Relaxed point defects in AgCuHgSnSe4 (I-4)

Each is one defect in a periodic cell, named by the atoms that it adds and removes. Nearby atoms may have rearranged, and its site needn't be the most stable one. Unless it was free, the lattice is the bulk crystal's, which may come from another functional.

One interstitial Fe atom (Ag6Cu6FeHg6Se24Sn6, charge -3, atomic moments summing to 2.9 μB), loosely relaxed in r2SCAN:
49
Lattice="2.9283 -8.7849 -6.1502 2.9283 8.7849 -6.1502 8.7849 -2.9283 6.1502" pbc="T T T"
Sn 8.753 -0.033 -9.274
Cu 5.739 2.807 -9.298
Cu 5.857 -2.983 -9.231
Se 4.418 -4.425 -7.942
Se 7.204 -1.508 -7.831
Se 4.308 1.599 -7.801
Hg 5.85 -5.854 -6.267
Ag 8.707 -2.905 -6.163
Ag 8.701 2.947 -6.171
Hg 5.84 5.634 -6.247
Hg 5.646 0.008 -6.113
Se 7.305 -4.441 -4.616
Se 4.403 -1.761 -4.647
Se 10.21 -1.406 -4.587
Se 4.312 -7.283 -4.523
Se 9.879 -6.891 -4.49
Se 7.405 1.328 -4.503
Se 4.322 4.353 -4.464
Se 13.331 -4.351 -4.444
Cu 8.788 -0.125 -3.172
Sn 11.645 -2.915 -3.065
Sn 5.912 2.861 -3.054
Cu 8.481 -5.657 -2.978
Cu 3.421 -0.373 -3.023
Sn 6.012 -2.911 -2.853
Sn 11.782 2.925 -2.917
Se 4.241 -4.668 -1.762
Se 7.338 4.664 -1.822
Se 10.301 -10.338 -1.739
Se 7.304 -7.272 -1.655
Se 10.09 -4.443 -1.703
Se 4.443 1.287 -1.672
Se 1.76 -1.298 -1.589
Se 9.987 1.33 -1.514
Se 7.737 -1.007 -1.18
Ag 11.625 -5.944 -0.236
Hg 8.982 -8.715 -0.114
Ag 0.074 0.007 -0.097
Hg 8.626 3.426 0.051
Hg 8.895 -2.941 0.224
Ag 5.737 0.023 0.218
Ag 11.457 0 0.151
Fe 8.515 0.743 0.312
Se 10.418 -7.365 1.597
Se 7.234 -4.416 1.621
Se 4.403 -1.608 1.649
Se 10.814 -1.956 1.758
Sn 9.003 -0.221 2.698
Cu 5.991 -2.867 2.983

One interstitial Fe atom (Ag6Cu6FeHg6Se24Sn6, charge -1, atomic moments summing to 3 μB), loosely relaxed in r2SCAN:
49
Lattice="2.9283 -8.7849 -6.1502 2.9283 8.7849 -6.1502 8.7849 -2.9283 6.1502" pbc="T T T"
Cu 5.797 2.854 -9.279
Cu 6.001 -2.888 -9.248
Se 4.682 -4.24 -7.782
Se 7.31 -1.489 -7.795
Se 4.411 1.59 -7.775
Ag 3.001 -2.989 -6.279
Hg 5.932 -5.879 -6.106
Ag 8.765 -2.884 -6.109
Hg 5.844 0.007 -6.106
Hg 11.714 0.046 -6.068
Ag 2.959 8.729 -6.15
Ag 2.933 2.907 -6.045
Se 4.174 -1.359 -4.625
Se 4.301 -7.286 -4.517
Se 7.491 -4.513 -4.528
Se 7.456 1.437 -4.483
Se 4.383 4.469 -4.537
Se 13.294 -4.404 -4.393
Se 10.116 -1.372 -4.42
Cu 8.799 -5.966 -3.164
Cu 2.926 0.065 -3.187
Sn 5.873 -8.767 -3.118
Sn 5.788 -2.938 -3.125
Sn 5.861 2.917 -3.1
Sn 11.702 -2.866 -3.042
Cu 8.793 0.08 -2.965
Se 10.248 -4.586 -1.786
Se 7.409 -7.259 -1.694
Se 4.257 -4.603 -1.705
Se 1.588 -1.246 -1.7
Se 4.335 1.368 -1.741
Se 7.308 4.559 -1.724
Se 7.461 -1.31 -1.559
Se 10.019 -10.503 -1.491
Se 10.052 1.379 -1.402
Hg 2.971 -2.898 -0.168
Ag 5.878 -5.846 -0.074
Hg 8.71 -3.267 -0.14
Ag 5.79 0.033 -0.018
Fe 8.751 -0.046 0.051
Hg 8.705 3.254 0.064
Se 10.484 -7.395 1.545
Se 7.164 -4.311 1.625
Se 4.461 -1.51 1.615
Se 10.098 -1.45 1.656
Se 7.407 1.35 1.677
Cu 5.83 -2.895 3.025
Sn 8.834 -5.894 3.072
Sn 8.783 -0.052 3.473

One interstitial Fe atom (Ag6Cu6FeHg6Se24Sn6, charge +1, atomic moments summing to 4.4 μB), loosely relaxed in r2SCAN:
49
Lattice="2.9283 -8.7849 -6.1502 2.9283 8.7849 -6.1502 8.7849 -2.9283 6.1502" pbc="T T T"
Cu 5.745 -2.894 -9.184
Sn 8.789 0.025 -9.191
Se 4.46 -4.442 -7.812
Se 7.213 -1.489 -7.82
Se 4.511 1.751 -7.799
Ag 2.997 -2.917 -6.214
Hg 5.802 0.076 -6.157
Ag 8.738 2.865 -6.162
Ag 8.712 -2.789 -6.129
Ag 2.937 2.963 -6.078
Ag 2.964 8.692 -6.058
Hg 6.093 -6.049 -5.912
Se 4.261 -7.281 -4.464
Se 7.5 -4.393 -4.464
Se 4.351 -1.44 -4.505
Se 10.06 -1.219 -4.538
Se 4.251 4.543 -4.482
Se 13.03 -4.411 -4.377
Se 7.32 1.484 -4.443
Cu 8.88 -5.825 -3.086
Cu 2.968 -5.72 -3.113
Sn 5.89 -2.923 -3.07
Sn 11.665 -2.582 -3.064
Cu 2.938 -0.169 -3.059
Sn 5.748 2.995 -3.076
Cu 8.758 5.833 -3.062
Fe 11.701 -5.984 -2.985
Cu 8.75 0.14 -3.048
Se 7.384 -7.158 -1.691
Se 10.286 -4.375 -1.717
Se 7.426 -1.365 -1.665
Se 4.258 1.373 -1.712
Se 7.22 4.59 -1.683
Se 4.38 -4.448 -1.646
Se 1.518 -1.41 -1.596
Se 10.239 1.382 -1.629
Se 10.065 -10.552 -1.452
Hg 8.65 2.953 -0.256
Hg 8.811 -8.706 -0.051
Ag 5.784 -0.029 -0.113
Hg 3.01 -2.92 0.059
Hg 8.604 -2.83 0.17
Se 10.535 -1.728 1.547
Se 10.353 -7.29 1.62
Se 7.284 1.529 1.644
Se 7.155 -4.418 1.688
Se 4.533 -1.444 1.691
Sn 8.807 -5.84 3.089
Sn 8.775 -0.38 3.075

One interstitial Fe atom (Ag6Cu6FeHg6Se24Sn6, charge +3, atomic moments summing to 4.6 μB), loosely relaxed in r2SCAN:
49
Lattice="2.9283 -8.7849 -6.1502 2.9283 8.7849 -6.1502 8.7849 -2.9283 6.1502" pbc="T T T"
Cu 5.772 -2.89 -9.233
Sn 8.776 -0.01 -9.202
Se 4.41 -4.375 -7.851
Se 7.201 -1.515 -7.819
Se 4.498 1.679 -7.764
Ag 2.955 -2.891 -6.182
Ag 8.737 2.854 -6.203
Ag 8.67 -2.805 -6.119
Hg 5.864 0.05 -6.116
Ag 2.987 2.937 -6.031
Hg 6.14 -6.128 -5.85
Se 10.096 -1.298 -4.552
Se 4.338 -1.428 -4.503
Se 4.299 4.531 -4.486
Se 4.243 -7.299 -4.449
Se 7.465 -4.387 -4.439
Se 13.088 -4.423 -4.444
Se 7.366 1.474 -4.447
Cu 8.869 -5.861 -3.079
Cu 2.947 -5.767 -3.075
Sn 11.685 -2.606 -3.055
Cu 2.897 -0.11 -3.108
Cu 8.797 0.113 -3.087
Sn 5.799 2.989 -3.077
Fe 11.701 -5.863 -3.019
Sn 5.833 -2.932 -3.035
Cu 8.751 5.816 -3.05
Se 7.373 -7.201 -1.694
Se 10.24 -4.39 -1.701
Se 7.414 -1.34 -1.697
Se 10.306 1.299 -1.652
Se 4.249 1.401 -1.727
Se 10.114 -10.434 -1.569
Se 4.342 -4.467 -1.626
Se 1.526 -1.4 -1.618
Se 7.237 4.59 -1.623
Hg 8.79 2.95 -0.386
Ag 5.758 -0.021 -0.127
Hg 8.789 -8.668 -0.009
Hg 3.017 -2.881 0.047
Ag 0.052 -0.021 0.009
Hg 8.385 -2.759 0.247
Se 10.37 -7.325 1.632
Se 10.367 -1.608 1.61
Se 7.121 -4.474 1.711
Se 4.548 -1.45 1.688
Se 7.375 1.476 1.706
Sn 8.835 -5.85 3.085
Sn 8.792 -0.292 3.138

One interstitial Ni atom (Ag6Cu6Hg6NiSe24Sn6, charge +2, atomic moments summing to 1.8 μB), loosely relaxed in r2SCAN:
49
Lattice="2.9283 -8.7849 -6.1502 2.9283 8.7849 -6.1502 8.7849 -2.9283 6.1502" pbc="T T T"
Cu 5.721 -2.936 -9.228
Sn 8.793 -0.021 -9.23
Se 7.207 -1.546 -7.867
Se 4.478 -4.47 -7.776
Se 4.493 1.651 -7.825
Ag 8.691 -2.856 -6.174
Ag 2.975 -2.848 -6.212
Hg 5.87 0.033 -6.173
Ag 8.759 2.874 -6.218
Ag 3.007 2.941 -6.105
Ag 2.934 8.699 -6.11
Hg 6.068 -6.083 -5.915
Se 10.099 -1.294 -4.625
Se 4.25 -7.325 -4.474
Se 7.47 -4.403 -4.47
Se 13.042 -4.443 -4.467
Se 4.364 -1.418 -4.504
Se 7.369 1.473 -4.496
Se 4.289 4.533 -4.516
Cu 8.861 -5.88 -3.108
Cu 2.963 -5.78 -3.111
Sn 5.88 -2.92 -3.054
Sn 11.661 -2.641 -3.118
Cu 2.961 -0.067 -3.083
Cu 8.793 0.084 -3.136
Sn 5.798 2.983 -3.12
Ni 11.846 -5.867 -2.857
Se 10.249 -4.388 -1.772
Se 7.381 -7.206 -1.722
Se 4.358 -4.456 -1.663
Se 1.527 -1.374 -1.653
Se 7.448 -1.338 -1.695
Se 10.307 1.308 -1.719
Se 4.349 1.383 -1.691
Se 7.273 4.576 -1.703
Se 10.162 -10.428 -1.612
Hg 8.808 2.951 -0.385
Hg 8.828 -8.682 -0.052
Hg 3.002 -2.871 0.009
Ag 5.915 0.06 -0.037
Hg 8.536 -2.778 0.195
Se 10.405 -7.316 1.591
Se 10.429 -1.583 1.612
Se 4.562 -1.434 1.634
Se 7.169 -4.441 1.662
Se 7.496 1.551 1.745
Sn 8.855 -5.847 3.04
Cu 5.852 -2.931 3.049
Sn 8.83 -0.242 3.107

One interstitial Ni atom (Ag6Cu6Hg6NiSe24Sn6, charge +4, atomic moments summing to 3.4 μB), relaxed in r2SCAN:
49
Lattice="2.9283 -8.7849 -6.1502 2.9283 8.7849 -6.1502 8.7849 -2.9283 6.1502" pbc="T T T"
Sn 8.54 -0.058 -9.254
Cu 5.89 -2.984 -9.215
Se 4.448 1.542 -7.844
Se 4.578 -4.322 -7.744
Se 7.157 -1.603 -7.749
Hg 5.762 5.623 -6.422
Ag 8.71 -3 -6.202
Ag 3.033 -2.92 -6.204
Ag 3.009 2.97 -6.18
Hg 5.987 -5.926 -6.089
Hg 5.79 0.064 -6.08
Hg 11.704 -0.023 -5.774
Se 4.222 -7.276 -4.591
Se 10.062 -1.551 -4.476
Se 4.34 -1.482 -4.478
Se 7.493 1.398 -4.539
Se 4.365 4.46 -4.51
Se 7.491 -4.502 -4.448
Se 13.232 -4.525 -4.449
Ni 8.83 -8.847 -3.281
Cu 2.939 -5.878 -3.111
Sn 5.928 -2.956 -3.064
Cu 3.026 -0.014 -3.073
Cu 8.769 -0.041 -3.082
Sn 5.934 2.911 -3.12
Cu 8.831 -5.938 -3.021
Sn 11.679 -2.988 -3.021
Se 7.448 -7.499 -1.762
Se 10.171 -10.196 -1.74
Se 4.463 -4.619 -1.71
Se 1.527 -1.326 -1.676
Se 10.239 1.316 -1.709
Se 4.426 1.36 -1.688
Se 7.36 4.558 -1.703
Se 10.192 -4.555 -1.601
Se 7.387 -1.366 -1.621
Hg 9.001 3.122 -0.257
Ag 5.987 -5.901 -0.041
Hg 8.814 -2.906 0.018
Ag 5.883 0.032 0.041
Ag 11.668 5.719 0.017
Se 7.24 -4.343 1.624
Se 10.495 -1.56 1.595
Se 10.427 -7.293 1.666
Se 4.388 -1.512 1.66
Se 7.379 1.467 1.723
Cu 5.894 -2.894 3.046
Sn 8.802 -5.827 3.058
Sn 9.057 -0.043 3.08

One interstitial Ni atom (Ag6Cu6Hg6NiSe24Sn6), relaxed in r2SCAN:
49
Lattice="2.9283 -8.7849 -6.1502 2.9283 8.7849 -6.1502 8.7849 -2.9283 6.1502" pbc="T T T"
Cu 5.665 -3.07 -9.2
Sn 8.777 -0.015 -9.173
Cu 5.864 2.912 -9.198
Se 7.225 -1.604 -7.847
Se 4.415 1.622 -7.746
Se 4.473 -4.319 -7.573
Hg 5.87 -0.007 -6.203
Ag 8.687 -2.93 -6.129
Ag 8.773 2.922 -6.138
Hg 5.925 -5.908 -5.958
Ag 2.928 -2.872 -6.005
Se 4.255 -7.35 -4.458
Se 10.158 -1.448 -4.525
Se 7.384 1.424 -4.493
Se 4.272 4.481 -4.491
Se 7.455 -4.432 -4.373
Se 13.258 -4.39 -4.405
Se 4.358 -1.367 -4.435
Ni 12.006 -6.29 -4.019
Cu 8.8 0.002 -3.139
Sn 5.82 2.953 -3.113
Sn 5.87 -2.907 -3.025
Sn 11.692 -2.869 -3.002
Cu 2.946 0 -3.028
Cu 8.859 -5.813 -2.944
Se 7.298 4.611 -1.769
Se 10.266 -10.283 -1.689
Se 1.54 -1.41 -1.652
Se 7.439 -1.367 -1.661
Se 4.318 1.441 -1.651
Se 10.211 1.353 -1.723
Se 7.36 -7.232 -1.622
Se 4.344 -4.477 -1.645
Se 10.235 -4.442 -1.548
Hg 8.622 2.97 -0.283
Ag 5.837 -0.019 -0.136
Hg 8.803 -8.808 -0.008
Ag 11.645 0.061 0.045
Hg 2.975 -2.915 0.054
Hg 8.776 -2.893 0.088
Se 10.341 -7.398 1.673
Se 7.222 -4.359 1.674
Se 10.384 -1.519 1.706
Se 4.516 -1.433 1.651
Se 7.075 1.485 1.722
Cu 5.913 -2.84 3.045
Sn 8.802 -5.865 3.069
Sn 8.898 0.092 3.079
Ag 8.795 -2.942 6.069

One interstitial Ni atom (Ag6Cu6Hg6NiSe24Sn6, charge +1, atomic moments summing to 0.9 μB), loosely relaxed in r2SCAN:
49
Lattice="2.9283 -8.7849 -6.1502 2.9283 8.7849 -6.1502 8.7849 -2.9283 6.1502" pbc="T T T"
Cu 5.738 -2.851 -9.185
Sn 8.777 -0.009 -9.208
Cu 5.842 2.953 -9.197
Se 4.383 -4.356 -7.821
Se 7.266 -1.58 -7.786
Se 4.437 1.641 -7.714
Ag 8.697 -2.964 -6.064
Ag 2.967 -2.888 -6.126
Hg 5.868 0.008 -6.147
Ag 8.712 2.947 -6.115
Hg 5.884 -5.883 -6.038
Ag 2.892 2.97 -6.025
Se 4.256 -7.305 -4.457
Se 4.334 -1.409 -4.477
Se 10.151 -1.442 -4.508
Se 7.373 1.443 -4.454
Se 4.28 4.524 -4.473
Se 7.409 -4.463 -4.391
Se 13.264 -4.254 -4.433
Ni 12.187 -6.2 -4.028
Cu 2.961 -0.005 -3.065
Cu 8.793 -0.006 -3.135
Sn 5.789 2.957 -3.1
Cu 8.784 -5.867 -2.951
Sn 5.852 -2.907 -3.023
Sn 11.672 -2.812 -2.94
Se 1.569 -1.417 -1.673
Se 7.402 -1.35 -1.656
Se 10.296 1.278 -1.748
Se 7.266 4.569 -1.699
Se 10.114 -10.427 -1.577
Se 7.308 -7.231 -1.603
Se 4.335 -4.475 -1.648
Se 10.202 -4.458 -1.593
Se 4.311 1.415 -1.65
Hg 8.811 2.953 -0.399
Ag 0.113 -0.012 -0.081
Ag 5.909 0.077 -0.069
Hg 8.762 -8.725 0.036
Hg 8.709 -2.927 0.041
Hg 2.992 -2.911 0.05
Se 10.379 -7.365 1.635
Se 4.538 -1.419 1.642
Se 7.209 -4.381 1.679
Se 10.327 -1.555 1.685
Se 7.253 1.461 1.813
Sn 8.834 -5.857 3.042
Cu 5.828 -2.916 3.036
Sn 8.746 -0.177 3.163

One interstitial Co atom (Ag6CoCu6Hg6Se24Sn6, charge +3, atomic moments summing to 3.6 μB), relaxed in r2SCAN:
49
Lattice="2.9283 -8.7849 -6.1502 2.9283 8.7849 -6.1502 8.7849 -2.9283 6.1502" pbc="T T T"
Cu 5.79 -2.936 -9.234
Sn 8.796 -0.033 -9.194
Se 4.441 -4.427 -7.824
Se 7.212 -1.561 -7.831
Se 4.523 1.649 -7.779
Ag 2.985 -2.894 -6.166
Ag 8.766 2.841 -6.225
Ag 8.694 -2.865 -6.149
Hg 5.89 0.018 -6.115
Ag 2.991 2.904 -6.073
Ag 2.941 8.694 -6.123
Hg 6.137 -6.105 -5.867
Se 10.108 -1.34 -4.573
Se 4.266 -7.342 -4.481
Se 4.365 -1.451 -4.483
Se 7.395 1.462 -4.458
Se 4.297 4.495 -4.506
Se 13.069 -4.474 -4.431
Se 7.499 -4.422 -4.431
Cu 8.923 -5.874 -3.075
Cu 2.988 -5.809 -3.094
Sn 11.696 -2.673 -3.062
Cu 2.941 -0.113 -3.082
Cu 8.804 0.057 -3.098
Sn 5.799 2.962 -3.078
Cu 8.777 5.818 -3.066
Sn 5.888 -2.948 -3.041
Co 11.725 -5.885 -2.921
Se 7.411 -7.206 -1.704
Se 10.267 -4.382 -1.678
Se 7.428 -1.365 -1.673
Se 10.302 1.275 -1.678
Se 4.293 1.374 -1.696
Se 7.268 4.556 -1.652
Se 10.15 -10.46 -1.579
Se 4.352 -4.485 -1.632
Se 1.539 -1.406 -1.621
Hg 8.812 2.928 -0.349
Ag 5.842 0.016 -0.076
Hg 8.792 -8.707 -0.013
Hg 3.008 -2.891 0.059
Hg 8.476 -2.79 0.232
Se 10.405 -7.361 1.617
Se 10.404 -1.634 1.621
Se 7.148 -4.484 1.697
Se 4.568 -1.459 1.669
Se 7.448 1.469 1.728
Sn 8.856 -5.889 3.073
Sn 8.835 -0.269 3.134

One interstitial Co atom (Ag6CoCu6Hg6Se24Sn6, charge +1, atomic moments summing to 2 μB), loosely relaxed in r2SCAN:
49
Lattice="2.9283 -8.7849 -6.1502 2.9283 8.7849 -6.1502 8.7849 -2.9283 6.1502" pbc="T T T"
Cu 5.942 -2.858 -9.205
Se 7.3 -1.484 -7.794
Se 4.46 1.641 -7.821
Se 4.672 -4.317 -7.679
Ag 3.022 -2.943 -6.171
Hg 5.817 0.037 -6.157
Ag 8.775 2.852 -6.215
Ag 8.718 -2.925 -6.105
Ag 2.918 2.912 -6.114
Hg 5.958 -6.122 -5.962
Se 10.141 -1.354 -4.566
Se 4.211 -7.372 -4.466
Se 7.393 -4.432 -4.474
Se 4.29 -1.372 -4.476
Se 7.37 1.471 -4.492
Se 4.275 4.507 -4.546
Se 12.991 -4.616 -4.366
Sn 5.897 -8.749 -3.055
Cu 2.946 -5.791 -3.108
Cu 8.891 -5.78 -3.115
Sn 5.846 -2.906 -3.084
Sn 11.696 -2.781 -3.086
Cu 8.829 0.105 -3.14
Sn 5.825 3.022 -3.127
Cu 2.912 -0.004 -3.044
Co 11.591 -6.261 -2.822
Se 7.442 -7.177 -1.711
Se 4.362 -4.47 -1.668
Se 7.473 -1.377 -1.747
Se 4.366 1.399 -1.7
Se 10.266 1.368 -1.691
Se 7.295 4.635 -1.738
Se 10.283 -10.394 -1.614
Se 10.244 -4.391 -1.648
Se 1.495 -1.355 -1.624
Hg 8.617 2.889 -0.318
Hg 8.814 -8.77 -0.065
Ag 5.858 -0.109 -0.146
Hg 3.001 -2.893 0.003
Hg 8.599 -2.835 0.145
Ag 11.614 5.589 0.165
Se 7.194 1.56 1.543
Se 10.357 -7.334 1.611
Se 7.176 -4.425 1.667
Se 4.53 -1.452 1.657
Se 10.35 -1.519 1.675
Sn 8.839 -5.839 3.057
Cu 5.931 -2.87 3.064
Sn 8.848 -0.032 3.143

One interstitial Co atom (Ag6CoCu6Hg6Se24Sn6, charge -1, atomic moments summing to 1.9 μB), loosely relaxed in r2SCAN:
49
Lattice="2.9283 -8.7849 -6.1502 2.9283 8.7849 -6.1502 8.7849 -2.9283 6.1502" pbc="T T T"
Cu 5.86 -2.954 -9.257
Sn 8.735 -0.025 -9.276
Cu 5.752 2.837 -9.251
Se 4.452 -4.362 -7.886
Se 7.189 -1.51 -7.844
Se 4.302 1.583 -7.791
Hg 5.863 -5.888 -6.225
Ag 8.671 -2.918 -6.2
Ag 8.7 2.925 -6.189
Hg 5.93 5.613 -6.21
Hg 5.622 -0.043 -6.124
Se 7.353 -4.486 -4.624
Se 4.308 -1.667 -4.569
Se 10.185 -1.446 -4.633
Se 4.279 -7.276 -4.521
Se 13.295 -4.341 -4.467
Se 7.373 1.327 -4.543
Se 4.287 4.358 -4.505
Se 10.137 -7.057 -4.349
Cu 8.824 -0.072 -3.242
Sn 11.633 -2.902 -3.073
Sn 5.853 2.832 -3.109
Cu 8.525 -5.714 -3.002
Cu 3.235 -0.253 -3
Sn 11.75 2.96 -2.961
Sn 6.061 -2.856 -2.866
Se 4.287 -4.632 -1.771
Se 7.296 4.593 -1.823
Se 7.313 -7.283 -1.668
Se 10.137 -4.514 -1.708
Se 10.102 1.381 -1.676
Se 1.627 -1.391 -1.591
Se 4.462 1.262 -1.617
Se 7.925 -0.938 -1.187
Hg 8.909 -8.745 -0.087
Ag 11.658 -5.97 -0.121
Hg 8.702 3.375 -0.033
Hg 8.848 -3.032 0.113
Ag 11.44 -0.02 0.1
Ag 5.907 0.037 0.2
Co 8.736 0.676 0.368
Se 7.228 -4.447 1.647
Se 4.419 -1.538 1.595
Se 10.315 -7.355 1.687
Se 10.569 -1.797 1.808
Sn 8.943 -0.094 2.906
Cu 5.914 -2.882 2.955
Se 7.332 -1.543 4.362
Ag 8.82 -2.892 6.064

One interstitial Co atom (Ag6CoCu6Hg6Se24Sn6, charge -3, atomic moments summing to 1.9 μB), relaxed in r2SCAN:
49
Lattice="2.9283 -8.7849 -6.1502 2.9283 8.7849 -6.1502 8.7849 -2.9283 6.1502" pbc="T T T"
Sn 8.764 -0.028 -9.179
Cu 5.778 -2.942 -9.104
Se 4.51 1.422 -7.877
Se 7.282 -1.608 -7.778
Se 4.445 -4.226 -7.612
Hg 11.835 -0.384 -6.284
Hg 5.886 -5.915 -6.191
Hg 5.923 0.038 -6.101
Ag 8.783 -2.92 -6.022
Ag 8.689 2.874 -6
Se 13.518 -4.488 -4.654
Se 4.04 4.611 -4.7
Se 4.304 -7.327 -4.499
Se 4.326 -1.456 -4.467
Se 10.121 -1.288 -4.454
Se 9.757 -7.15 -4.392
Se 7.381 -4.48 -4.409
Se 7.518 1.214 -4.359
Sn 5.809 2.975 -3.274
Sn 11.673 -3.077 -3.22
Cu 2.97 -5.87 -3.06
Sn 5.849 -2.956 -3.053
Cu 3.068 -0.067 -2.992
Sn 11.722 2.837 -3.004
Cu 8.771 -0.14 -2.87
Cu 8.548 -5.876 -2.822
Se 1.529 -1.37 -1.697
Se 7.355 4.652 -1.727
Se 10.125 -4.56 -1.594
Se 4.356 -4.514 -1.598
Se 4.412 1.358 -1.629
Se 7.263 -7.336 -1.489
Se 7.356 -1.49 -1.515
Se 10.12 1.381 -1.534
Ag 11.723 -0.281 -0.131
Hg 2.92 -2.874 -0.009
Ag 11.571 -5.87 0.131
Hg 8.891 -3.001 0.145
Ag 5.853 -0.054 0.052
Hg 8.199 3.139 0.136
Co 10.575 2.091 0.742
Se 10.268 -7.482 1.703
Se 7.235 -4.424 1.747
Se 10.519 -1.705 1.703
Se 4.477 -1.566 1.733
Sn 9.262 0.602 2.442
Cu 6.054 -2.817 3.16
Se 7.548 -1.264 4.183
Ag 8.727 -2.736 5.925

One interstitial Co atom (Ag6CoCu6Hg6Se24Sn6, charge -2, atomic moments summing to 1.1 μB), loosely relaxed in r2SCAN:
49
Lattice="2.9283 -8.7849 -6.1502 2.9283 8.7849 -6.1502 8.7849 -2.9283 6.1502" pbc="T T T"
Cu 5.858 -2.95 -9.279
Sn 8.747 -0.023 -9.273
Cu 5.742 2.833 -9.259
Se 4.432 -4.403 -7.983
Se 7.189 -1.509 -7.849
Se 4.283 1.626 -7.766
Hg 5.838 -5.859 -6.262
Ag 8.685 -2.915 -6.199
Ag 8.691 2.942 -6.169
Hg 5.87 5.661 -6.238
Hg 5.642 -0.009 -6.138
Se 7.327 -4.466 -4.615
Se 4.371 -1.685 -4.58
Se 10.216 -1.423 -4.645
Se 4.299 -7.267 -4.516
Se 13.329 -4.294 -4.479
Se 7.382 1.329 -4.525
Se 4.299 4.353 -4.513
Se 10.028 -7.009 -4.358
Cu 8.826 -0.112 -3.229
Sn 11.655 -2.882 -3.076
Sn 5.883 2.872 -3.087
Cu 8.507 -5.674 -2.966
Cu 3.32 -0.285 -2.979
Sn 11.712 2.858 -2.926
Sn 6.054 -2.877 -2.841
Se 4.278 -4.622 -1.762
Se 7.334 4.619 -1.803
Se 10.178 -4.498 -1.707
Se 7.3 -7.274 -1.649
Se 1.652 -1.384 -1.632
Se 4.482 1.294 -1.615
Se 9.904 1.305 -1.51
Se 7.883 -0.979 -1.171
Ag 11.714 -5.976 -0.158
Hg 8.985 -8.719 -0.132
Ag 0.083 0.052 -0.127
Hg 8.872 -3.066 0.142
Hg 8.643 3.354 0.068
Ag 5.874 0.017 0.223
Ag 11.354 -0.011 0.158
Co 8.566 0.707 0.352
Se 10.385 -7.357 1.628
Se 7.231 -4.441 1.641
Se 4.415 -1.574 1.624
Se 10.663 -1.901 1.8
Sn 8.96 -0.132 2.725
Cu 5.958 -2.879 2.973
Se 7.383 -1.52 4.336

One interstitial Co atom (Ag6CoCu6Hg6Se24Sn6, atomic moments summing to 2.7 μB), loosely relaxed in r2SCAN:
49
Lattice="2.9283 -8.7849 -6.1502 2.9283 8.7849 -6.1502 8.7849 -2.9283 6.1502" pbc="T T T"
Cu 6.097 -2.742 -9.259
Se 4.709 -4.16 -7.842
Se 7.387 -1.412 -7.772
Se 4.475 1.672 -7.823
Ag 3.079 -2.972 -6.177
Hg 5.795 0.048 -6.164
Ag 8.776 2.857 -6.188
Hg 5.766 -5.96 -6.114
Ag 8.756 -2.926 -6.089
Ag 2.893 8.361 -5.829
Se 4.291 4.51 -4.588
Se 4.237 -7.364 -4.484
Se 7.37 -4.468 -4.529
Se 4.321 -1.391 -4.471
Se 10.106 -1.336 -4.508
Se 7.352 1.464 -4.479
Se 12.939 -4.696 -4.247
Sn 5.957 -8.704 -3.074
Cu 2.955 -5.785 -3.125
Cu 8.839 -5.777 -3.143
Sn 5.893 -2.92 -3.111
Sn 11.685 -2.759 -3.06
Cu 8.793 0.107 -3.091
Sn 5.764 2.985 -3.118
Cu 2.921 -0.061 -3.036
Co 11.5 -6.246 -2.823
Se 7.216 4.668 -1.837
Se 7.486 -7.172 -1.673
Se 4.394 -4.478 -1.691
Se 10.242 -4.464 -1.665
Se 7.459 -1.391 -1.702
Se 4.309 1.399 -1.686
Se 10.248 1.419 -1.694
Se 1.515 -1.386 -1.607
Se 10.132 -10.774 -1.343
Hg 8.603 3.022 -0.379
Hg 8.853 -8.882 -0.091
Ag 5.897 0.005 -0.123
Hg 3.051 -2.908 0.002
Ag 11.663 0.006 0.008
Hg 8.692 -2.763 0.195
Se 7.228 1.725 1.467
Se 10.355 -7.347 1.584
Se 7.203 -4.405 1.635
Se 4.576 -1.418 1.632
Se 10.438 -1.558 1.683
Sn 8.85 -5.835 3.04
Cu 5.92 -2.89 3.018
Sn 8.652 -0.221 3.24

One interstitial Co atom (Ag6CoCu6Hg6Se24Sn6, charge +2, atomic moments summing to 2.7 μB), loosely relaxed in r2SCAN:
49
Lattice="2.9283 -8.7849 -6.1502 2.9283 8.7849 -6.1502 8.7849 -2.9283 6.1502" pbc="T T T"
Cu 5.806 -2.92 -9.235
Sn 8.805 -0.029 -9.205
Se 4.459 -4.429 -7.82
Se 7.229 -1.552 -7.834
Se 4.522 1.643 -7.795
Ag 8.708 -2.88 -6.154
Ag 8.753 2.837 -6.211
Ag 2.988 -2.902 -6.148
Hg 5.878 0.015 -6.136
Ag 3.001 2.898 -6.079
Ag 2.922 8.673 -6.073
Hg 6.116 -6.103 -5.872
Se 10.108 -1.334 -4.574
Se 4.266 -7.34 -4.469
Se 4.374 -1.445 -4.479
Se 7.381 1.449 -4.463
Se 4.299 4.506 -4.517
Se 13.038 -4.481 -4.413
Se 7.504 -4.423 -4.436
Cu 8.914 -5.882 -3.062
Cu 2.985 -5.802 -3.097
Sn 11.687 -2.666 -3.064
Cu 2.941 -0.112 -3.073
Cu 8.803 0.063 -3.102
Sn 5.805 2.973 -3.104
Cu 8.79 5.829 -3.078
Sn 5.892 -2.949 -3.034
Co 11.705 -5.898 -2.873
Se 7.404 -7.215 -1.704
Se 10.251 -4.375 -1.662
Se 7.438 -1.355 -1.674
Se 10.309 1.285 -1.683
Se 4.301 1.385 -1.703
Se 7.282 4.549 -1.672
Se 10.161 -10.461 -1.579
Se 4.366 -4.474 -1.643
Se 1.517 -1.399 -1.621
Hg 8.794 2.91 -0.341
Ag 5.837 0.018 -0.073
Hg 8.802 -8.717 -0.027
Hg 3.012 -2.889 0.028
Hg 8.483 -2.789 0.236
Se 10.389 -7.36 1.621
Se 10.418 -1.63 1.621
Se 7.153 -4.481 1.689
Se 4.559 -1.462 1.663
Se 7.453 1.454 1.735
Sn 8.853 -5.874 3.067
Sn 8.847 -0.284 3.144
